Relaxed point defects in NNi4In2Pd2 (P4/mmm)

Each is one defect in a periodic cell, named by the atoms that it adds and removes. Nearby atoms may have rearranged, and its site needn't be the most stable one. Unless it was free, the lattice is the bulk crystal's, which may come from another functional.

One N vacancy (In16N7Ni32Pd16), relaxed in r2SCAN:
71
Lattice="-7.7456 -7.7456 0 0 7.7456 7.7826 -15.4911 15.4911 15.5652" pbc="T T T"
N -1.936 -1.936 0
In -7.72 -3.898 1.926
In -3.875 0.002 1.961
Pd -9.682 -3.87 3.891
Pd -7.748 -1.936 3.891
Pd -5.809 -0.002 3.914
Pd -3.871 1.936 3.914
In -7.72 0.026 5.857
Ni -9.692 1.936 5.937
In -7.72 3.847 5.857
In -3.898 3.847 5.857
Ni -5.809 5.819 5.937
Ni -1.936 5.809 5.936
Ni -5.809 1.936 6.1
N -13.555 1.936 7.783
Ni -11.615 1.936 7.783
N -9.682 1.936 7.783
Ni -7.769 1.936 7.783
Ni -9.675 3.873 7.783
Ni -5.809 3.896 7.783
N -9.682 5.809 7.783
Ni -7.746 5.802 7.783
N -5.809 5.809 7.783
Ni -3.873 5.802 7.783
Ni -5.809 7.742 7.783
Ni -1.929 7.745 7.783
Ni -13.555 1.936 9.629
Ni -9.692 1.936 9.628
Ni -9.682 5.809 9.629
Ni -5.809 5.819 9.628
In -15.489 3.871 9.744
In -11.621 3.871 9.744
In -7.743 7.748 9.744
Pd -17.428 3.876 11.674
Pd -15.494 5.809 11.674
Pd -11.616 5.809 11.674
Pd -13.555 7.744 11.652
Pd -9.682 7.743 11.674
Pd -11.617 9.682 11.652
Pd -7.747 9.682 11.696
Pd -5.809 11.62 11.696
In -15.489 7.748 13.604
In -11.621 7.748 13.604
In -11.621 11.616 13.604
Ni -17.417 9.682 13.72
Ni -13.555 9.682 13.719
Ni -13.555 13.545 13.72
Ni -9.682 13.555 13.719
Ni -19.341 9.682 15.565
N -17.428 9.682 15.565
Ni -15.495 9.682 15.565
Ni -17.435 11.618 15.565
Ni -13.555 11.622 15.565
Ni -15.491 13.562 15.565
N -13.555 13.555 15.565
Ni -11.618 13.562 15.565
Ni -13.555 15.468 15.565
Ni -9.689 15.491 15.565
Ni -21.3 9.682 17.248
Ni -17.417 9.682 17.411
Ni -13.555 13.545 17.411
Ni -17.428 13.555 17.411
In -19.39 11.593 17.491
In -15.466 15.517 17.491
In -11.644 15.517 17.491
Pd -21.3 11.62 19.434
Pd -15.493 17.428 19.434
Pd -19.361 13.555 19.457
Pd -17.428 15.488 19.457
In -19.39 15.517 21.422
In -15.489 19.362 21.386
